Relaxed crystal structures

Zn3VO5 (Cmcm), relaxed in r2SCAN+U:
{"group": "Cmcm", "cell": {"a": 3.09, "b": 5.654, "c": 23.489}, "sites": [["Zn", "4c", 0, 0.3472, 0.25], ["Zn", "8f", 0, 0.3377, 0.6302], ["V", "4a", 0, 0, 0], ["O", "4c", 0, 0.0242, 0.25], ["O", "8f", 0, 0.3391, 0.1471], ["O", "8f", 0, 0.3423, 0.5384]]}

Zn3VO5 (P21), relaxed in r2SCAN+U:
{"group": "P2_1", "cell": {"a": 6.568, "b": 5.215, "c": 13.927, "beta": 96.9}, "sites": [["Zn", "2a", 0.0207, -0.0089, 0.0689], ["Zn", "2a", 0.5148, -0.0088, 0.0688], ["Zn", "2a", 0.0799, 0.4997, 0.3313], ["Zn", "2a", 0.5846, 0.5, 0.3299], ["Zn", "2a", 0.1159, 0.0074, 0.4663], ["Zn", "2a", 0.6164, 0.008, 0.4696], ["V", "2a", 0.7831, 0.4906, 0.1298], ["V", "2a", 0.3181, -0.0005, 0.2704], ["O", "2a", 0.9761, 0.3621, 0.0635], ["O", "2a", 0.5562, 0.3622, 0.0636], ["O", "2a", 0.2868, 0.9302, 0.1433], ["O", "2a", 0.7785, 0.8325, 0.1112], ["O", "2a", 0.3195, 0.3428, 0.284], ["O", "2a", 0.8146, 0.4318, 0.2581], ["O", "2a", 0.1195, 0.8731, 0.3347], ["O", "2a", 0.5467, 0.8736, 0.3368], ["O", "2a", 0.1144, 0.387, 0.4685], ["O", "2a", 0.6203, 0.3866, 0.4653]]}

Zn3VO5 (P-1), relaxed in r2SCAN+U:
{"group": "P-1", "cell": {"a": 6.167, "b": 6, "c": 10.455, "alpha": 81.76, "beta": 81.27, "gamma": 90.01}, "sites": [["Zn", "1a", 0, 0, 0], ["Zn", "1d", 0.5, 0, 0], ["Zn", "2i", 0.2202, 0.4734, 0.105], ["V", "2i", 0.6953, 0.2044, 0.1936], ["V", "2i", 0.6949, 0.6986, 0.1942], ["Zn", "2i", 0.9423, 0.9043, 0.3858], ["Zn", "2i", 0.3864, 0.9022, 0.3964], ["Zn", "2i", 0.93, 0.401, 0.3919], ["Zn", "2i", 0.3871, 0.3986, 0.4002], ["O", "2i", 0.2498, 0.2441, -0.0155], ["O", "2i", 0.7504, 0.237, 0.0153], ["O", "2i", 0.9018, 0.9496, 0.2028], ["O", "2i", 0.4892, 0.951, 0.1975], ["O", "2i", 0.9168, 0.4494, 0.2011], ["O", "2i", 0.4796, 0.4512, 0.1937], ["O", "2i", 0.1578, 0.1469, 0.4181], ["O", "2i", 0.1599, 0.6449, 0.4136], ["O", "2i", 0.6387, 0.1577, 0.3827], ["O", "2i", 0.6388, 0.6513, 0.3818]]}

Zn3VO5 (C2), relaxed in r2SCAN+U:
{"group": "C2", "cell": {"a": 10.341, "b": 6.008, "c": 24.346, "beta": 97.72}, "sites": [["V", "2a", 0, 0.5, 0], ["V", "2b", 0, 0.5005, 0.5], ["V", "4c", 0.7016, 0.0051, 0.0998], ["V", "4c", 0.6377, 0.2735, 0.1975], ["V", "4c", 0.0528, 0.2197, 0.4024], ["Zn", "4c", 0.2501, 0.2552, 0.0001], ["Zn", "4c", 0.0206, 0.0032, 0.0732], ["Zn", "4c", 0.3722, 0.0116, 0.1246], ["Zn", "4c", 0.6354, 0.7574, 0.1975], ["Zn", "4c", 0.3933, 0.5158, 0.1984], ["Zn", "4c", 0.0953, -0.0035, 0.3], ["Zn", "4c", 0.0917, 0.5008, 0.298], ["Zn", "4c", 0.3541, 0.2554, 0.2996], ["Zn", "4c", 0.3463, 0.7411, 0.3021], ["Zn", "4c", 0.0506, 0.7348, 0.4015], ["Zn", "4c", 0.7945, 0.4804, 0.4023], ["Zn", "4c", 0.826, -0.0126, 0.4723], ["O", "4c", 0.3635, 0.0063, 0.0433], ["O", "4c", 0.8317, 0.0051, 0.0509], ["O", "4c", 0.0977, 0.2831, 0.0503], ["O", "4c", 0.099, 0.7216, 0.0512], ["O", "4c", 0.0467, 0.9944, 0.1549], ["O", "4c", 0.5628, 0.0298, 0.1525], ["O", "4c", 0.2786, 0.2826, 0.1442], ["O", "4c", 0.2788, 0.7452, 0.1473], ["O", "4c", 0.7488, -0.02, 0.2508], ["O", "4c", 0.2391, 0.9549, 0.2442], ["O", "4c", 0.502, 0.2497, 0.2464], ["O", "4c", 0.5038, 0.7319, 0.2533], ["O", "4c", 0.4375, 0.0092, 0.3483], ["O", "4c", 0.9499, 0.0073, 0.3536], ["O", "4c", 0.6893, 0.2646, 0.3471], ["O", "4c", 0.6732, 0.7592, 0.3559], ["O", "4c", 0.1382, -0.0049, 0.4456], ["O", "4c", 0.6333, 0.968, 0.4528], ["O", "4c", 0.9156, 0.2553, 0.4474], ["O", "4c", 0.9033, 0.7059, 0.4535]]}

Zn3VO5 (I41/a), relaxed in r2SCAN+U:
{"group": "I4_1/a", "origin": 2, "cell": {"a": 10.686, "c": 14.285}, "sites": [["V", "16f", 0.4061, 0.5704, 0.8109], ["Zn", "16f", 0.1516, 0.6863, 0.8107], ["Zn", "16f", 0.0767, 0.4086, 0.8171], ["Zn", "16f", 0.3437, 0.311, 0.8107], ["O", "16f", 0.2579, 0.5014, 0.8115], ["O", "16f", 0.5017, 0.4062, 0.8076], ["O", "16f", 0.345, 0.7393, 0.814], ["O", "16f", -0.0141, 0.6, 0.8052], ["O", "16f", 0.1626, 0.2406, 0.8234]]}

Zn3VO5 (P-1), relaxed in r2SCAN+U:
{"group": "P-1", "cell": {"a": 5.449, "b": 6.29, "c": 6.835, "alpha": 74.26, "beta": 71.74, "gamma": 89.08}, "sites": [["Zn", "2i", 0.1687, 0.348, 0.3742], ["Zn", "2i", 0.2867, 0.9072, 0.1992], ["Zn", "2i", 0.2987, 0.9068, 0.7002], ["V", "2i", 0.183, 0.3693, 0.862], ["O", "2i", -0.0099, 0.3274, 0.1558], ["O", "2i", 0.011, 0.6682, 0.3134], ["O", "2i", 0.3056, 0.0536, 0.4079], ["O", "2i", 0.2999, 0.0728, 0.9084], ["O", "2i", 0.478, 0.5025, 0.7515]]}

Zn3VO5 (P21), relaxed in r2SCAN+U:
{"group": "P2_1", "cell": {"a": 5.575, "b": 22.469, "c": 5.594, "beta": 120.82}, "sites": [["Zn", "2a", 0.0003, 0, 0.9807], ["V", "2a", 0.6599, 0.0054, 0.3333], ["V", "2a", 0.3222, 0.0066, 0.6469], ["O", "2a", 0.0327, 0.0504, 0.3913], ["O", "2a", 0.336, 0.0463, 0.9962], ["O", "2a", 0.6349, 0.048, 0.6358], ["Zn", "2a", 0.0141, 0.1379, 0.3485], ["Zn", "2a", 0.3441, 0.1333, 0.0073], ["Zn", "2a", 0.6734, 0.1347, 0.6726], ["O", "2a", 0.0114, 0.1661, 0.0115], ["O", "2a", 0.6774, 0.1629, 0.3434], ["O", "2a", 0.35, 0.1645, 0.6837], ["V", "2a", 0.0113, 0.2569, 0.0095], ["Zn", "2a", 0.6785, 0.2537, 0.3418], ["Zn", "2a", 0.3471, 0.2553, 0.6801], ["O", "2a", 0.0116, 0.2549, 0.3148], ["O", "2a", 0.3139, 0.2547, 0.0075], ["O", "2a", 0.7046, 0.2552, 0.7005], ["O", "2a", 0.9863, 0.8439, -0.0129], ["O", "2a", 0.6516, 0.8467, 0.3167], ["O", "2a", 0.3241, 0.8451, 0.6582], ["Zn", "2a", 0.9906, 0.8742, 0.6491], ["Zn", "2a", 0.6495, 0.8776, -0.011], ["Zn", "2a", 0.3291, 0.8749, 0.3335], ["O", "2a", -0.0019, 0.9606, 0.638], ["O", "2a", 0.6492, 0.9651, 0.9846], ["O", "2a", 0.3355, 0.9613, 0.3502]]}

Zn3VO5 (Pmn21), relaxed in r2SCAN+U:
{"group": "Pmn2_1", "cell": {"a": 6.571, "b": 27.475, "c": 5.22}, "sites": [["Zn", "4b", 0.2521, 0.0353, 0.9827], ["Zn", "4b", 0.2477, 0.1649, 0.3317], ["Zn", "4b", 0.2517, 0.2353, 0.8315], ["Zn", "4b", 0.2486, 0.3641, 0.491], ["Zn", "4b", 0.2496, 0.4335, 0.9995], ["Zn", "2a", 0, 0.4657, 0.4992], ["Zn", "2a", 0, 0.5346, 0.9993], ["V", "2a", 0, 0.0647, 0.4797], ["V", "2a", 0, 0.8646, 0.3347], ["V", "2a", 0, 0.2652, 0.3344], ["V", "2a", 0, 0.6658, 0.4893], ["O", "4b", 0.2105, 0.0315, 0.3527], ["O", "4b", 0.2891, 0.1685, 0.9617], ["O", "4b", 0.2098, 0.2318, 0.4615], ["O", "4b", 0.2866, 0.367, 0.8637], ["O", "4b", 0.2484, 0.4329, 0.3783], ["O", "2a", 0, 0.0572, 0.8232], ["O", "2a", 0, 0.9282, 0.4121], ["O", "2a", 0, 0.8568, 0.9913], ["O", "2a", 0, 0.1283, 0.4023], ["O", "2a", 0, 0.2573, 0.9915], ["O", "2a", 0, 0.729, 0.4045], ["O", "2a", 0, 0.6601, 0.8331], ["O", "2a", 0, 0.3291, 0.4122], ["O", "2a", 0, 0.4656, 0.8797], ["O", "2a", 0, 0.5332, 0.3786]]}

Zn3VO5 (P-1), relaxed in r2SCAN+U+rVV10:
{"group": "P-1", "cell": {"a": 5.442, "b": 6.216, "c": 6.85, "alpha": 74, "beta": 71.72, "gamma": 88.6}, "sites": [["Zn", "2i", 0.1666, 0.3458, 0.3756], ["Zn", "2i", 0.2863, 0.9053, 0.1992], ["Zn", "2i", 0.3021, 0.9029, 0.7008], ["V", "2i", 0.1839, 0.37, 0.8617], ["O", "2i", -0.0066, 0.3259, 0.1545], ["O", "2i", 0.0091, 0.667, 0.3135], ["O", "2i", 0.3027, 0.0477, 0.4104], ["O", "2i", 0.3005, 0.0701, 0.9085], ["O", "2i", 0.4783, 0.5067, 0.7506]]}

Zn3VO5 (Pmn21), relaxed in r2SCAN+U+rVV10:
{"group": "Pmn2_1", "cell": {"a": 6.541, "b": 27.322, "c": 5.187}, "sites": [["Zn", "4b", 0.2519, 0.0354, 0.9827], ["Zn", "4b", 0.2479, 0.1646, 0.3135], ["Zn", "4b", 0.2516, 0.2352, 0.8133], ["Zn", "4b", 0.2486, 0.3634, 0.492], ["Zn", "4b", 0.2493, 0.433, 1.0011], ["Zn", "2a", 0, 0.4656, 0.5006], ["Zn", "2a", 0, 0.5347, 1.001], ["V", "2a", 0, 0.0653, 0.4794], ["V", "2a", 0, 0.8653, 0.3168], ["V", "2a", 0, 0.2655, 0.3165], ["V", "2a", 0, 0.6667, 0.4902], ["O", "4b", 0.2125, 0.0318, 0.3545], ["O", "4b", 0.2872, 0.168, 0.9417], ["O", "4b", 0.2118, 0.2319, 0.4416], ["O", "4b", 0.285, 0.3663, 0.8661], ["O", "4b", 0.2487, 0.4325, 0.3809], ["O", "2a", 0, 0.0585, 0.8253], ["O", "2a", 0, 0.9288, 0.4024], ["O", "2a", 0, 0.8583, 0.9709], ["O", "2a", 0, 0.1287, 0.3938], ["O", "2a", 0, 0.2584, 0.9711], ["O", "2a", 0, 0.7297, 0.3969], ["O", "2a", 0, 0.6618, 0.8362], ["O", "2a", 0, 0.3292, 0.4028], ["O", "2a", 0, 0.4655, 0.882], ["O", "2a", 0, 0.5334, 0.3814]]}

Zn3VO5 (Pca21), relaxed in r2SCAN+U:
{"group": "Pca2_1", "cell": {"a": 5.516, "b": 28.183, "c": 5.224}, "sites": [["Zn", "4a", 0.0821, 0.0292, -0.0003], ["Zn", "4a", 0.0826, 0.1454, 0.0003], ["Zn", "4a", 0.0825, 0.9136, -0.0007], ["Zn", "4a", 0.0849, 0.7987, 0.9988], ["Zn", "4a", 0.0865, 0.2625, 0.004], ["Zn", "4a", 0.089, 0.6836, 0.0094], ["V", "4a", 0.101, 0.382, 0.0242], ["V", "4a", 0.0986, 0.5375, 0.8358], ["O", "4a", 0.0768, 0.2582, 0.6261], ["O", "4a", 0.0785, 0.6775, 0.6364], ["O", "4a", 0.0777, 0.7962, 0.6211], ["O", "4a", 0.0804, 0.0287, 0.6216], ["O", "4a", 0.08, 0.1441, 0.6223], ["O", "4a", 0.0799, 0.9128, 0.6212], ["O", "4a", 0.1187, 0.5075, 0.1593], ["O", "4a", 0.1345, 0.3537, 0.7126], ["O", "4a", 0.1283, 0.4205, 0.3811], ["O", "4a", 0.1393, 0.5776, 0.5025]]}
